Relaxed surfaces of Zr13N8Hg6 (R-3m)

Miller indices refer to the conventional cell with roughly a = 3.3 Å, c = 140.0 Å. A slab's termination, or an adsorbate's site, needn't be the most stable one. Unless it was free, the lattice is the bulk crystal's, which may come from another functional.

A (0001) slab (6 Hg, 8 N and 13 Zr atoms), relaxed in r2SCAN:
27
Lattice="3.2969 0 0 -1.6484 2.8552 0 0 0 59.1825" pbc="T T F"
Hg 0 0 7.465
Zr 0 1.903 9.823
N 1.648 0.952 11.058
Zr 0 0 12.277
Hg 0 1.903 14.696
Zr 1.648 0.952 17.112
N 0 0 18.332
Zr 0 1.903 19.549
Hg 1.648 0.952 21.962
Zr 0 0 24.359
N 0 1.903 25.517
Zr 1.648 0.952 26.914
N 0 1.903 28.324
Zr 0 0 29.591
N 1.648 0.952 30.859
Zr 0 1.903 32.268
N 1.648 0.952 33.666
Zr 0 0 34.823
Hg 0 1.903 37.221
Zr 1.648 0.952 39.634
N 0 0 40.85
Zr 0 1.903 42.07
Hg 1.648 0.952 44.487
Zr 0 0 46.905
N 0 1.903 48.124
Zr 1.648 0.952 49.359
Hg 0 0 51.718
